Relaxed surfaces of Mg3B2N4 (Ccce)

Miller indices refer to the conventional cell with roughly a = 5.5 Å, b = 9.1 Å, c = 21.1 Å. A slab's termination, or an adsorbate's site, needn't be the most stable one. Unless it was free, the lattice is the bulk crystal's, which may come from another functional.

A (114) slab (24 B, 36 Mg and 48 N atoms), relaxed in r2SCAN:
108
Lattice="5.3199 0 0 -0.689 28.196 0 0 0 23.5427" pbc="T T F"
Mg 4.446 23.99 7.246
Mg 2.027 2.996 7.497
N 3.351 11.665 7.455
N 0.473 18.547 7.628
Mg 4.804 10.317 7.727
Mg 0.667 20.508 7.666
N 3.077 25.22 7.746
N 4.666 8.382 7.782
Mg 3.606 13.525 7.762
N 4.645 22.008 7.805
Mg 1.974 17.286 7.87
N 2.072 1.091 7.983
N 2.23 15.194 7.956
B 1.812 25.057 8.031
N 0.82 4.412 8.086
B 2.293 11.097 8.052
B 3.407 21.683 8.199
B 4.906 4.007 8.298
B 4.707 18.168 8.3
B 0.954 0.566 8.422
B 3.683 7.72 8.365
B 1.019 14.772 8.368
N 0.547 24.769 8.378
N 3.661 3.552 8.529
N 2.177 21.41 8.626
N 1.278 10.501 8.668
N -0.185 14.44 8.818
N 5.134 0.041 8.925
Mg 1.032 8.278 8.853
N 2.684 7.112 9.019
N 3.63 17.757 8.981
Mg 4.406 26.214 8.96
Mg 3.659 1.565 9.167
Mg 2.363 5.093 9.218
Mg 3.705 15.747 9.247
Mg 0.788 22.95 9.219
Mg 2.186 20.813 10.607
Mg 1.17 10.52 10.753
Mg 5.14 0 10.903
N 0.849 8.537 10.959
Mg -0.24 14.136 11.047
Mg 2.49 7.282 11.089
Mg 3.565 17.675 11.143
N 0.75 22.216 11.129
N 3.526 15.604 11.22
N 4.371 26.135 11.181
N 2.212 5.214 11.298
N -0.246 12.102 11.349
N 3.727 1.301 11.427
B -0.495 21.97 11.526
B -0.152 7.949 11.621
N 2.121 19.047 11.645
B 3.866 11.642 11.724
B 3.282 25.629 11.737
B 2.526 0.888 11.819
B 2.421 15.097 11.805
B 1.224 4.581 11.922
N 3.582 21.679 11.898
B 0.877 18.756 12.017
N 2.665 11.228 12.115
N 1.317 0.428 12.194
N 4.179 7.316 12.244
N 2.177 25.121 12.322
N 1.331 14.591 12.361
N -0.367 18.51 12.414
Mg 2.137 23.05 12.4
Mg 3.901 5.248 12.454
Mg 0.622 26.589 12.496
N 0.222 3.992 12.584
Mg 1.252 12.53 12.639
Mg 5.221 2.009 12.79
Mg 3.516 19.913 12.936
Mg 4.028 7.436 14.325
Mg -0.405 17.776 14.323
Mg 1.997 24.978 14.296
Mg 2.733 10.964 14.376
N 3.707 5.417 14.524
N 1.258 12.488 14.617
Mg 1.296 14.512 14.583
N 2.073 22.969 14.562
Mg 0.039 4.252 14.69
N 0.567 26.285 14.724
N 5.113 2.029 14.875
N 3.526 19.316 14.916
N 2.73 8.977 15.014
B 0.118 11.963 15.121
B 2.709 4.809 15.178
B 1.486 8.522 15.245
N -0.165 15.957 15.164
B 0.996 22.558 15.243
B 4.684 25.954 15.175
B 2.295 19.042 15.344
B 4.099 1.432 15.491
N 0.251 8.117 15.457
B 3.89 15.669 15.512
N 4.319 11.439 15.559
N 3.472 25.532 15.587
N 1.058 18.718 15.737
Mg 3.729 23.44 15.673
Mg 1.588 2.213 15.816
N 1.725 4.147 15.76
N 2.625 15.505 15.797
Mg 2.096 27.201 15.781
Mg -0.285 20.218 15.877
N -0.09 22.179 15.914
Mg 4.365 9.533 16.046
N 3.041 0.865 16.088
Mg 1.256 16.736 16.297

A (113) slab (24 B, 36 Mg and 48 N atoms), relaxed in r2SCAN with the first 43 atoms held:
108
Lattice="5.3199 0 0 2.1432 25.3027 0 0 0 26.9272" pbc="T T F"
B 4.803 17.632 11.322
N 2.14 21.056 11.345
N 2.097 14.573 11.382
N 3.306 11.039 11.49
Mg 4.975 9.892 11.789
Mg 6.047 22.544 11.789
B 6.219 14.226 11.867
N 3.715 17.182 11.96
N 4.722 7.845 12.178
B 2.315 10.567 12.242
N 5.021 13.908 12.373
Mg 2.488 2.622 12.571
Mg 3.559 15.273 12.571
N 1.026 3.987 12.769
B 3.732 7.328 12.899
N 1.325 10.05 12.964
N 2.331 0.713 13.182
B 5.148 3.669 13.274
Mg 1.072 8.003 13.352
Mg 2.143 20.654 13.352
N 2.741 6.856 13.651
B 1.244 0.263 13.819
N 3.95 3.322 13.76
N 6.051 22.142 13.797
Mg 2.488 4.866 14.078
Mg 3.559 17.517 14.078
B 4.803 21.907 14.194
Mg 3.904 1.311 14.523
Mg 4.975 13.962 14.523
N 2.147 18.948 14.484
N 2.299 25.146 14.476
N 3.403 15.43 14.569
N 3.556 21.628 14.561
B 6.219 18.669 14.851
Mg 1.072 10.408 14.967
Mg 2.143 23.059 14.967
B 2.315 15.01 15.226
N 4.972 18.434 15.249
N 4.929 11.951 15.285
N 0.818 8.417 15.394
Mg 2.488 7.27 15.693
Mg 3.559 19.922 15.693
B 3.732 11.604 15.771
N 5.889 13.404 7.505
Mg 6.04 15.311 7.516
N 4.576 16.678 7.531
Mg 2.078 12.217 7.914
B 3.338 16.614 7.973
B 4.839 13.022 8.231
N 1.978 10.312 8.283
N 2.089 16.566 8.47
Mg 5.815 17.763 8.557
Mg 4.693 5.124 8.721
B 0.97 9.856 9
N 3.79 12.632 8.96
N 3.469 6.602 9.093
B 2.231 6.247 9.378
Mg 3.594 10.481 9.428
N 4.743 3.309 9.464
Mg 4.512 23.293 9.589
N 0.989 5.842 9.691
N 5.28 9.443 9.78
N 3.147 24.589 9.934
B 3.639 2.842 9.999
Mg 4.978 7.443 10.164
B 7.207 24.437 10.25
Mg 6.007 20.005 10.521
N 4.636 21.462 10.535
N 2.511 2.401 10.596
Mg 1.014 3.92 10.576
Mg 2.133 16.514 10.569
N 5.869 18.024 10.595
N 5.94 24.198 10.627
Mg 2.367 0.415 10.949
B 3.384 21.232 10.926
Mg 3.568 12.976 10.99
N 6.542 14.595 15.866
N 2.302 5.128 16.148
B 5.134 7.93 16.138
N 2.527 11.293 16.258
Mg 6.378 12.647 16.5
Mg 2.157 25.282 16.458
N 3.873 1.307 16.731
N 4.138 7.393 16.818
B 1.291 4.671 16.88
Mg 4.075 5.472 17.114
N 2.129 23.355 17.076
B 2.674 1.036 17.233
Mg 4.978 18.011 17.265
N 5.571 4.237 17.604
N 1.464 0.681 17.708
Mg 5.396 2.345 17.683
N 3.607 19.631 17.709
B 6.368 22.991 17.777
Mg 6.562 14.889 18.051
Mg 3.802 23.909 18.1
B 2.371 19.428 18.158
Mg 2.74 11.564 18.374
N 1.189 12.915 18.493
N 5.137 16.408 18.455
Mg 5.098 20.671 18.539
N 5.278 22.644 18.454
N 6.445 19.18 18.572
B 3.869 16.162 18.816
B 5.409 12.261 18.973
N 2.605 16.007 19.11
N 4.387 11.541 19.346
Mg 6.577 17.313 19.45

A (001) slab (8 B, 12 Mg and 16 N atoms), relaxed in r2SCAN:
36
Lattice="5.3199 0 0 -2.4877 4.7024 0 0 0 34.6282" pbc="T T F"
Mg 1.416 2.351 8.044
N -0.237 1.498 8.294
B -1.244 2.351 8.302
N 3.069 3.205 8.294
Mg 0 0 9.577
B 2.66 0 10.986
N 1.427 0.501 11.006
N 1.406 4.201 11.006
Mg 1.416 2.351 11.863
Mg 0 0 12.47
N -0.005 1.864 13.321
B -1.244 2.351 13.345
N 2.837 2.839 13.321
Mg 1.416 2.351 14.745
B 2.66 0 16.143
N 1.656 0.874 16.167
N 1.176 3.828 16.167
Mg 0 0 16.99
Mg 1.416 2.351 17.638
N -0.24 1.477 18.461
B -1.244 2.351 18.486
N 3.072 3.225 18.461
Mg 0 0 19.883
B 2.66 0 21.283
N 1.421 0.488 21.307
N 1.411 4.215 21.307
Mg 1.416 2.351 22.158
Mg 0 0 22.765
N -0.01 1.85 23.622
B -1.244 2.351 23.642
N 2.843 2.853 23.622
Mg 1.416 2.351 25.051
B 2.66 0 26.326
N 1.653 0.853 26.335
N 1.18 3.849 26.335
Mg 0 0 26.584

A (001) slab (32 B, 48 Mg and 64 N atoms), relaxed in r2SCAN:
144
Lattice="10.6398 0 0 -4.9754 9.4049 0 0 0 34.6282" pbc="T T F"
N 4.73 0.979 8.301
N 7.562 5.681 8.301
B 4.113 2.144 8.469
N 7.859 2.282 8.496
B 6.945 6.846 8.469
N 0.051 6.985 8.496
B 9.186 2.264 8.564
B 1.379 6.967 8.564
N -0.135 2.202 8.706
N 3.461 3.279 8.709
N 2.697 6.905 8.706
N 6.293 7.982 8.709
Mg 6.61 0.817 8.828
Mg -1.197 5.52 8.828
Mg 6.883 3.943 8.872
Mg -0.925 8.645 8.872
Mg 1.656 2.662 9.277
Mg 4.488 7.365 9.277
Mg 0.161 0.341 9.428
Mg 2.993 5.043 9.428
B 8.096 0.002 10.908
B 2.626 0.153 10.947
N 6.842 0.42 10.914
N 1.546 0.947 10.896
N 1.557 4.252 10.874
B 0.289 4.705 10.908
B 5.458 4.855 10.947
N -0.965 5.123 10.914
N 4.378 5.649 10.896
N 4.389 8.954 10.874
N 6.519 4.074 10.953
N -1.288 8.776 10.953
Mg 6.742 2.263 11.786
Mg -1.066 6.965 11.786
Mg 1.478 2.581 12.051
Mg 4.31 7.284 12.051
Mg 8.111 4.643 12.186
Mg 0.303 9.345 12.186
Mg 0.138 0.174 12.365
Mg 2.971 4.876 12.365
N 5.299 1.764 13.212
N 8.165 2.817 13.205
N -2.508 6.467 13.212
N 0.358 7.52 13.205
B -1.213 2.41 13.318
B 4.133 2.401 13.296
B -3.675 7.104 13.296
B 1.62 7.112 13.318
N 0.056 1.982 13.375
N 2.963 3.055 13.36
N 2.888 6.684 13.375
N 5.795 7.757 13.36
Mg 6.734 2.324 14.658
Mg -1.073 7.027 14.658
Mg 1.522 2.467 14.786
Mg 4.355 7.169 14.786
B 2.735 0.039 16.099
B 8.018 0.051 16.129
N 6.975 0.875 16.121
N 6.517 3.809 16.103
B 5.567 4.741 16.099
B 0.21 4.753 16.129
N -0.833 5.578 16.121
N -1.291 8.511 16.103
N 1.785 0.971 16.155
N 1.252 3.928 16.181
N 4.617 5.674 16.155
N 4.084 8.63 16.181
Mg 0.101 0.096 16.924
Mg 2.933 4.798 16.924
Mg -2.476 4.696 16.965
Mg 0.357 9.398 16.965
Mg 6.748 2.344 17.596
Mg 1.517 2.447 17.637
Mg -1.06 7.047 17.596
Mg 4.35 7.15 17.637
N -0.164 1.577 18.38
B -1.206 2.402 18.431
N 8.391 3.226 18.439
N 3.201 3.323 18.405
N 2.668 6.279 18.38
B 1.626 7.104 18.431
N 0.583 7.929 18.439
N 6.033 8.025 18.405
N 5.101 1.458 18.457
B 4.151 2.39 18.461
N -2.707 6.16 18.457
B -3.657 7.092 18.461
Mg 0.106 0.116 19.774
Mg 2.938 4.818 19.774
Mg 8.15 4.676 19.902
Mg 0.343 9.378 19.902
B 8.011 0.059 21.242
N 1.547 0.703 21.2
N 1.472 4.333 21.185
B 0.203 4.761 21.242
N 4.379 5.406 21.2
N 4.304 9.035 21.185
B 2.717 0.05 21.265
N 6.715 4.116 21.349
B 5.549 4.753 21.265
N -1.092 8.818 21.349
N 6.749 0.466 21.355
N -1.059 5.168 21.355
Mg 1.554 2.525 22.195
Mg 4.387 7.227 22.195
Mg 6.695 2.292 22.374
Mg -1.113 6.994 22.374
Mg 0.062 0.23 22.509
Mg 2.894 4.933 22.509
Mg 8.158 4.614 22.774
Mg 0.35 9.316 22.774
N 5.103 1.723 23.607
B 4.042 2.504 23.614
N 8.258 2.772 23.647
N -2.705 6.425 23.607
B -3.766 7.207 23.614
N 0.451 7.474 23.647
N 0.141 1.901 23.686
B -1.128 2.354 23.652
N 2.962 3.298 23.665
N 2.973 6.603 23.686
B 1.705 7.056 23.652
N 5.794 8.001 23.665
Mg 1.577 2.692 25.133
Mg 4.409 7.395 25.133
Mg 0.24 0.311 25.283
Mg 3.072 5.013 25.283
Mg 5.466 1.591 25.688
Mg 8.026 3.168 25.732
Mg -2.341 6.294 25.688
Mg 0.219 7.871 25.732
N 2.045 0.928 25.851
N 1.281 4.554 25.854
N 4.877 5.631 25.851
N 4.113 9.256 25.854
B -0.037 4.616 25.997
B 2.795 9.318 25.997
B 5.529 4.495 26.091
N -1.365 4.633 26.064
B -2.278 9.198 26.091
N 1.467 9.336 26.064
N 6.146 3.33 26.259
N -1.661 8.032 26.259
